Relaxed structures: amorphous Si59N36C5 at 2.618 g/cm³

A learned potential made each cell by melting and quenching, and DFT then relaxed it at 0 K.

A cell of the glass, at a fixed density (5 C, 36 N and 59 Si atoms), relaxed in r2SCAN+rVV10:
100
Lattice="11.2106 0 0 0 11.2106 0 0 0 11.2106" pbc="T T T"
Si 8.77 6.908 0.022
Si 1.606 7.838 0.031
N 0.556 4.551 0.152
Si 2.267 4.852 0.221
Si 0.875 1.368 0.483
N 2.474 6.489 0.681
N 1.749 10.995 0.804
Si 4.894 0.015 1.038
Si 6.474 5.541 0.95
Si 7.351 10.916 0.985
N 4.343 1.654 1.118
Si 4.796 3.315 1.205
Si 9.833 0.258 1.261
N 3.122 3.825 1.29
N 0.888 8.422 1.525
N 9.582 6.817 1.58
Si 2.731 2.156 1.681
Si 11.135 3.942 1.701
N 7.718 4.841 1.968
Si 1.067 10.048 2.076
Si 9.338 5.282 2.37
Si 2.878 6.695 2.355
Si 10.951 7.48 2.499
N 10.604 10.428 2.453
Si 5.136 6.502 2.607
Si 9.701 2.181 2.669
C 4.687 10.372 2.776
N 5.479 3.49 2.851
Si 4.229 8.564 3.14
Si 6.608 10.334 3.053
N 8.036 2.392 3.208
Si 1.092 5.427 3.216
Si 7.121 3.855 3.261
C 3.007 1.838 3.577
N 1.919 10.286 3.602
Si 10.16 9.321 3.783
Si 3.391 11.201 3.886
Si 7.361 1.096 4.198
Si 4.657 2.667 4.158
Si 1.396 2.597 4.28
Si 7.828 8.952 4.414
N 1.628 4.34 4.531
N 7.779 7.239 4.626
N 7.469 4.552 4.841
N 5.805 1.558 4.874
Si 4.564 6.515 4.929
N 4.264 8.245 4.896
Si 9.296 4.603 4.998
Si 0.891 10.036 5.023
Si 9.388 6.919 5.331
N 4.328 3.665 5.485
Si 2.994 4.804 5.538
Si 6.801 6.052 5.496
N 3.93 10.871 5.543
Si 0.18 1.051 5.641
Si 9.025 0.71 5.87
N 1.834 9.038 6.138
Si 3.589 9.283 6.126
Si 5.211 0.645 6.243
Si 8.065 9.892 6.47
Si 1.317 7.435 6.605
Si 4.242 3.337 7.217
N 2.75 4.296 7.183
C 6.608 10.901 7.207
N 8.864 1.563 7.435
Si 9.344 8.106 7.403
N 4.449 1.645 7.453
Si 10.33 4.16 7.633
Si 10.595 1.913 7.745
N 4.26 8.981 7.701
Si 7.579 6.472 7.752
N 2.311 6.955 7.964
Si 7.666 0.776 8.424
Si 2.013 5.251 8.371
Si 5.481 10.015 8.415
N 5.22 4.067 8.462
N 0.309 5.042 8.564
Si 3.468 7.926 8.887
Si 8.464 4.693 8.978
Si 4.729 0.945 9.105
Si 0.857 1.087 9.328
N 6.479 1.682 9.348
N 8.617 10.891 9.405
Si 6.487 3.401 9.517
N 4.719 6.774 9.47
N 6.387 9.062 9.546
Si 6.336 7.337 9.602
Si 10.491 8.529 9.563
Si 4.528 5.069 9.704
N 2.835 4.793 9.814
Si 10.322 10.885 9.993
Si 11.012 5.56 10.156
C 2.711 8.883 10.245
N 9.313 5.522 10.309
N 0.264 7.244 10.278
Si 7.805 9.665 10.347
N 8.972 8.384 10.428
Si 3.065 10.512 10.866
C 5.642 4.265 11.074
N 7.045 6.794 11.147

A cell of the glass, at a fixed density (5 C, 36 N and 59 Si atoms), relaxed in r2SCAN+rVV10:
100
Lattice="11.2106 0 0 0 11.2106 0 0 0 11.2106" pbc="T T T"
Si 10.41 1.914 0.129
Si 1.988 7.745 0.111
N 1.102 6.312 0.492
N 5.305 9.33 0.67
Si 3.119 0.699 0.802
Si 6.81 1.784 0.812
Si 4.547 2.612 1.02
Si 6.067 7.605 1.019
N 9.835 9.869 1.102
N 7.411 0.142 1.263
Si 9.172 5.614 1.375
Si 9.184 0.248 1.467
Si 9.23 8.244 1.508
N 7.501 8.438 1.5
N 2.694 8.454 1.53
Si 3.736 9.854 1.503
N 7.848 2.788 1.608
C 4.783 6.494 1.769
Si 6.661 9.926 1.759
Si 0.399 2.402 1.99
Si 1.06 5.531 2.034
N 1.364 3.848 2.105
N 4.203 3.574 2.498
Si 8.017 4.042 2.637
N 10.571 5.892 2.592
Si 3.383 7.38 2.726
Si 1.941 0.915 2.822
C 10.142 7.35 2.788
Si 5.102 5.026 2.996
N 9.492 0.621 3.145
N 2.259 6.129 3.101
Si 2.625 3.168 3.174
N 6.071 9.726 3.393
N 6.712 4.754 3.454
Si 10.185 2.153 3.688
Si 4.399 9.867 3.724
N 9.317 3.675 3.835
N 3.73 8.325 4.201
Si 10.036 5.193 4.289
N 8.665 9.2 4.314
Si 9.498 7.726 4.493
Si 9.209 10.852 4.543
N 4.458 5.585 4.551
Si 2.733 5.51 4.673
N 2.276 3.845 4.815
N 8.683 6.184 4.815
Si 7.054 9.593 4.813
N 4.015 11.079 4.916
Si 2.275 11.132 5.042
C 7.541 0.113 5.198
Si 7.207 5.13 5.153
C 6.745 1.21 5.354
N 10.599 10.859 5.574
C 5.416 5.64 5.695
N 2.031 6.663 5.734
Si 11.029 1.364 5.789
N 10.701 7.963 5.785
Si 2.922 8.169 5.76
N 1.855 9.576 5.771
N 1.599 1.286 5.936
Si 7.388 2.879 5.857
Si 5.02 0.872 5.961
Si 0.324 6.422 6.018
N 4.226 2.411 6.193
Si 2.532 2.759 6.209
N 6.446 8.825 6.222
Si 0.187 9.495 6.296
Si 5.385 3.73 6.656
Si 5.625 7.295 6.728
Si 9.27 2.332 7.196
N 4.019 7.922 7.183
Si 6.637 10.047 7.546
N 5.249 11.154 7.46
Si 7.423 5.152 7.734
N 6.736 6.753 7.968
N 0.254 9.796 7.998
Si 0.331 5.324 8.12
Si 8.321 0.439 8.225
Si 1.842 3.529 8.45
Si 9.449 4.318 8.524
Si 5.947 3.717 8.884
Si 3.562 8.301 8.858
Si 10.428 10.91 8.938
Si 4.826 0.518 9.094
N 6.636 9.189 9.127
Si 1.646 9.587 9.062
Si 0.581 1.656 9.41
Si 7.093 7.532 9.438
Si 6.792 1.677 9.662
Si 2.536 0.471 9.758
Si 5.177 9.628 10.011
Si 4.007 3.927 10.222
N 3.241 7.198 10.224
Si 0.016 5.809 10.383
Si 9.367 7.308 10.444
N 0.988 8.912 10.562
N 6.064 6.871 10.685
Si 10.526 9.42 10.773
Si 9.729 4.074 10.871
Si 4.44 6.142 10.983

A cell of the glass, at a fixed density (5 C, 36 N and 59 Si atoms), relaxed in r2SCAN+rVV10:
100
Lattice="11.2106 0 0 0 11.2106 0 0 0 11.2106" pbc="T T T"
Si 1.142 1.898 0.057
Si 4.443 5.722 0.118
Si 3.204 11.051 0.056
N 9.216 0.064 0.18
Si 10.025 9.588 0.183
Si 7.497 10.885 0.446
N 9.028 3.062 0.46
Si 7.423 3.693 0.741
Si 9.152 6.311 0.795
Si 4.459 9.206 0.861
N 1.781 0.571 0.961
C 8.801 8.203 0.964
N 0.671 3.107 1.234
N 7.603 5.406 1.172
N 0.229 9.514 1.243
Si 1.012 7.929 1.384
Si 10.219 3.584 1.631
N 3.536 2.968 1.692
N 10.268 5.324 1.844
N 4.813 5.723 1.873
N 6.639 2.781 2.164
Si 0.963 10.805 2.199
Si 1.991 3.475 2.321
Si 6.484 5.957 2.374
C 7.35 10.562 2.369
Si 2.862 8.744 2.453
Si 8.019 8.761 2.516
N 1.956 5.228 2.63
Si 5.541 10.38 2.554
Si 4.916 2.375 2.69
Si 0.341 6.145 2.741
Si 3.387 6.155 2.692
N 4.683 0.689 2.817
N 9.583 2.702 3.013
N 6.848 7.557 2.97
N 2.285 10.23 3.196
N 10.942 0.219 3.29
Si 7.901 2.118 3.324
C 7.94 0.246 3.47
N 3.361 7.536 3.67
Si 10.841 1.862 3.838
N 9.139 8.964 3.847
C 1.311 2.716 3.87
Si 3.645 11.059 3.93
N 6.607 5.287 3.965
N 4.88 9.784 4.096
Si 9.5 10.634 4.095
N 4.761 3.037 4.34
Si 6.91 6.887 4.6
N 7.578 2.834 4.913
Si 6.191 3.91 4.881
Si 4.304 8.372 4.903
C 1.815 2.819 5.133
Si 11.172 6.726 5.068
Si 9.07 7.753 5.155
N 3.456 0.7 5.391
N 5.431 7.218 5.51
N 10.332 1.824 5.63
Si 3.6 2.432 5.564
Si 8.925 3.022 6.004
Si 7.083 10.409 5.998
N 3.289 9.174 6.115
Si 9.796 0.121 6.368
Si 0.481 2.876 6.394
Si 10.339 4.898 6.362
N 5.776 4.435 6.471
Si 1.712 8.284 6.51
Si 3.898 10.807 6.677
Si 5.155 6.078 6.85
N 8.109 0.379 6.899
N 5.643 10.932 6.871
Si 8.127 8.479 7.206
N 3.871 2.708 7.332
Si 5.591 3.123 7.646
Si 2.712 6.475 7.71
Si 6.621 0.908 7.794
N 1.082 2.321 7.873
Si 0.242 9.76 7.887
N 3.106 0.205 8.107
Si 8.777 5.386 8.235
Si 6.837 6.741 8.316
Si 2.679 1.895 8.395
Si 8.878 3.035 8.436
Si 0.021 3.105 9.025
Si 9.638 8.769 9.157
Si 2.321 10.243 9.178
Si 0.976 5.44 9.303
Si 3.368 8.068 9.33
Si 10.087 6.509 9.759
Si 6.193 3.496 9.957
N 2.418 2.409 10.143
N 11.028 1.826 10.227
Si 6.113 1.092 10.275
Si 5.548 7.589 10.312
Si 9.39 1.65 10.664
N 4.674 4.1 10.695
Si 7.592 8.698 10.731
Si 2.243 6.679 10.922
N 4.479 1.102 10.976
Si 3.798 2.7 11.174

A cell of the glass, at a fixed density (5 C, 36 N and 59 Si atoms), relaxed in r2SCAN+rVV10:
100
Lattice="11.2106 0 0 0 11.2106 0 0 0 11.2106" pbc="T T T"
Si 9.236 8.131 0.073
Si 5.634 0.949 0.207
N 8.419 9.634 0.286
Si 11.206 3.784 0.389
N 9.951 5.042 0.388
Si 2.118 7.222 0.511
Si 4.342 7.884 0.483
N 7.811 7.276 0.717
N 2.212 1.06 0.886
Si 5.547 3.592 0.978
Si 5.179 9.97 1.015
N 6.008 5.319 1.166
N 10.271 7.618 1.376
N 0.764 9.922 1.437
Si 7.279 8.884 1.454
Si 3.714 1.706 1.664
Si 3.333 4.103 1.729
Si 9.706 6.003 1.921
Si 1.07 0.32 2.062
N 1.755 7.41 2.244
Si 0.337 8.422 2.291
N 10.775 1.201 2.368
Si 10.888 2.946 2.571
N 8.309 5.19 2.698
Si 6.646 5.739 2.747
N 4.532 9.943 2.687
Si 4.785 8.197 2.837
Si 9.161 0.849 3.119
N 3.403 5.212 3.062
N 6.394 7.478 3.12
Si 8.663 3.564 3.341
Si 3.88 0.15 3.444
Si 8.169 9.822 3.442
N 10.668 6.021 3.493
Si 2.58 6.674 3.562
Si 2.365 2.502 3.681
N 0.902 3.485 3.741
C 1.999 0.605 3.755
N 8.89 8.305 4.134
Si 10.486 7.692 4.216
N 3.776 7.758 4.163
C 5.974 4.959 4.328
Si 4.199 4.601 4.499
Si 0.425 5.024 4.532
N 3.761 2.923 4.63
Si 7.277 7.904 4.65
N 6.935 9.642 4.776
N 4.808 0.439 4.876
N 1.72 6.1 4.995
Si 7.154 3.807 5.177
Si 9.864 0.927 5.308
Si 1.091 0.411 5.499
Si 4.673 1.934 5.712
Si 3.983 8.579 5.725
Si 5.639 10.349 5.68
Si 6.542 6.018 5.906
N 6.383 2.452 5.98
N 10.983 4.54 6.056
Si 2.899 5.456 6.246
Si 10.832 2.801 6.275
N 1.172 1.948 6.417
Si 0.116 8.137 6.407
N 8.714 0.483 6.586
Si 2.002 9.59 6.568
Si 7.305 1.433 7.089
N 3.802 1.842 7.23
Si 4.595 6.818 7.181
N 10.028 8.948 7.328
C 6.073 0.034 7.419
Si 0.248 5.227 7.63
Si 2.222 2.521 7.668
C 2.062 4.447 7.689
Si 9.074 10.344 7.679
N 0.255 6.967 7.758
Si 4.484 0.567 8.246
N 7.977 2.665 8.33
Si 9.769 2.968 8.348
Si 6.884 9.979 8.612
N 10.166 4.668 8.731
Si 3.206 9.807 8.689
Si 10.522 8.08 8.77
Si 5.196 8.218 8.97
Si 3.273 4.99 9.14
Si 6.922 3.75 9.188
N 1.686 1.848 9.255
Si 10.163 11.037 9.663
N 9.512 7.212 9.818
Si 0.001 1.93 9.887
Si 4.714 3.251 9.922
C 4.456 1.328 9.953
N 7.597 5.145 9.961
Si 9.353 5.506 10.015
N 10.924 9.37 9.992
N 2.341 10.358 10.138
Si 2.622 0.862 10.392
N 5.442 7.266 10.441
Si 7.904 11.018 10.578
Si 1.175 9.37 10.989
Si 2.035 4.93 11.147
Si 6.697 6.257 11.097

A cell of the glass, at a fixed density (5 C, 36 N and 59 Si atoms), relaxed in r2SCAN+rVV10:
100
Lattice="11.2106 0 0 0 11.2106 0 0 0 11.2106" pbc="T T T"
Si 9.19 3.433 0.203
Si 5.014 9.981 0.16
Si 11.047 0.216 0.292
Si 9.99 8.384 0.534
N 1.382 0.909 0.644
N 3.978 8.395 0.602
Si 6.946 1.854 0.664
N 7.516 3.518 0.682
Si 3.636 4.571 0.706
N 3.873 11.11 0.748
Si 7.873 10.244 0.769
C 9.738 1.533 1.003
C 8.498 0.828 1.086
Si 5.25 7.118 1.126
N 8.397 8.642 1.097
N 10.84 9.863 1.088
N 6.272 10.46 1.101
Si 1.15 6.521 1.2
N 10.639 6.961 1.22
N 10.044 4.247 1.471
C 5.007 5.381 1.749
N 5.738 1.87 1.838
Si 2.605 8.439 1.793
Si 6.852 4.639 1.904
N 7.971 6.005 1.974
Si 9.703 5.785 2.105
Si 4.668 0.554 2.171
Si 1.823 4.51 2.245
Si 1.713 1.393 2.353
Si 7.72 7.725 2.411
N 6.004 7.961 2.394
Si 0.76 9.738 2.387
Si 10.362 2.919 2.497
N 0.903 2.94 2.635
N 3.345 1.622 2.79
N 1.094 0.033 3.26
Si 6.216 2.737 3.287
Si 3.872 5.181 3.386
N 3.405 8.53 3.384
N 0.493 8.524 3.611
Si 5.172 8.932 3.613
N 5.165 10.715 3.552
N 10.293 5.932 3.734
Si 3.982 2.884 3.881
C 8.569 8.198 3.893
N 9.437 3.178 4.024
N 7.177 1.495 4.085
Si 10.265 7.676 4.261
Si 2.022 8.659 4.544
Si 6.172 0.217 4.764
Si 10.01 4.691 4.887
Si 8.472 2.081 5.031
Si 7.273 8.725 5
Si 1.559 11.019 5.035
N 7.309 10.369 5.526
N 9.436 0.873 5.844
Si 4.366 6.299 5.825
Si 2.94 3.042 5.948
Si 0.623 3.571 5.86
N 5.209 0.924 6.063
Si 11.135 1.292 6.077
C 10.441 7.736 6.104
N 8.901 5.241 6.15
Si 2.332 7.225 6.259
Si 3.455 0.841 6.406
N 7.544 2.769 6.376
N 7.353 7.764 6.459
Si 8.393 10.948 6.749
Si 8.868 6.939 6.773
Si 10.891 9.28 7.043
Si 6.32 1.707 7.186
Si 8.054 4.162 7.268
Si 5.865 7.572 7.324
Si 4.019 4.575 7.351
Si 0.463 6.91 7.472
N 9.352 9.868 7.696
N 0.269 1.432 7.802
N 7.303 0.436 7.886
Si 0.315 3.208 8.136
Si 6.145 4.645 8.467
Si 4.481 9.21 8.537
Si 0.66 11.092 8.451
Si 2.928 11.002 8.561
Si 2.291 4.22 8.949
Si 9.613 4.264 9.186
Si 9.163 6.763 9.177
Si 5.646 2.573 9.255
Si 6.726 6.641 9.403
Si 9.529 9.846 9.414
Si 6.864 11.179 9.477
N 5.495 10.087 9.696
N 10.871 10.897 9.852
N 9.864 8.226 9.992
Si 3.973 7.56 10.152
N 6.544 1.475 10.261
Si 3.626 2.883 10.323
N 8.185 10.436 10.257
Si 2.291 5.984 10.463
N 5.632 7.087 10.657
Si 2.851 0.782 10.893

A cell of the glass, at a fixed density (5 C, 36 N and 59 Si atoms), relaxed in r2SCAN+rVV10:
100
Lattice="11.2106 0 0 0 11.2106 0 0 0 11.2106" pbc="T T T"
N 5.4 6.151 0.044
N 5.917 8.993 0.112
N 9.24 4.905 0.203
N 1.807 8.057 0.325
Si 1.846 9.815 0.313
Si 4.101 0.531 0.567
Si 0.378 7.267 0.907
Si 6.669 10.414 0.904
N 4.18 3.804 1.016
N 0.853 5.494 1.139
N 7.895 7.158 1.136
Si 9.145 8.857 1.384
N 2.92 1.345 1.483
N 5.355 0.021 1.633
Si 4.901 5.304 1.578
Si 10.147 4.565 1.661
Si 9.925 2.168 1.841
N 7.829 9.809 2.074
C 10.536 7.988 2.193
Si 1.989 0.089 2.295
Si 3.424 2.823 2.277
N 6.375 4.973 2.521
Si 1.898 5.344 2.663
Si 7.636 6.202 2.715
C 3.647 5.892 2.79
N 1.963 3.597 2.873
Si 4.865 0.419 3.246
C 9.335 5.419 3.172
Si 0.047 0.823 3.299
N 4.798 2.27 3.289
Si 8.21 2.021 3.498
Si 6.244 3.406 3.543
Si 7.171 9.421 3.641
N 3.221 10.95 3.554
Si 10.465 6.851 3.672
N 7.273 7.584 3.795
N 0.859 6.086 3.918
Si 0.749 2.922 4.002
N 5.985 10.668 4.166
Si 9.588 3.779 4.26
Si 3.921 5.914 4.598
Si 2.58 10.169 4.993
Si 0.198 10.53 5.138
N 9.766 7.486 5.174
N 7.917 9.565 5.219
Si 8.074 7.837 5.343
Si 1.655 5.76 5.473
Si 5.575 4.428 5.711
Si 3.298 7.972 5.744
Si 6.765 10.774 5.757
Si 1.66 3.421 6.054
Si 10.587 8.621 6.25
Si 9.102 3.232 6.538
N 7.443 7.273 6.871
Si 1.306 7.561 6.937
Si 7.648 1.328 7.058
Si 3.193 11.007 7.08
Si 11.168 0.425 7.177
Si 6.569 5.798 7.309
Si 3.054 2.12 7.405
Si 0.024 2.691 7.449
Si 5.286 10.082 7.471
Si 4.497 7.917 7.802
Si 5.143 3.055 7.928
C 9.617 9.002 8.018
Si 9.162 10.876 8.079
Si 8.552 4.713 8.198
N 9.594 6.174 8.197
N 6.437 1.855 8.312
N 5.224 6.405 8.294
Si 8.493 7.53 8.256
C 1.028 7.509 8.739
Si 1.51 11.034 8.807
Si 11.017 6.285 9.126
N 5.515 10.523 9.136
Si 1.286 2.063 9.445
N 4.857 3.976 9.419
N 3.772 8.283 9.379
Si 6.095 0.835 9.698
N 0.168 4.734 9.723
Si 10.684 8.913 9.742
Si 4.6 5.64 9.753
N 7.758 7.18 9.845
Si 2.373 7.459 9.965
Si 9.791 3.882 10.072
N 0.818 10.036 10.075
N 2.869 5.811 10.156
Si 4.648 9.485 10.217
Si 8.955 11.177 10.389
N 2.277 3.141 10.452
N 4.756 1.539 10.564
N 10.477 7.234 10.635
Si 4.034 3.085 10.652
Si 1.619 4.711 10.669
Si 10.422 1.754 10.804
N 7.306 0.295 10.886
Si 8.877 6.527 11.017
N 9.48 9.606 11.036
Si 6.565 7.429 11.144
N 3.431 10.351 11.056
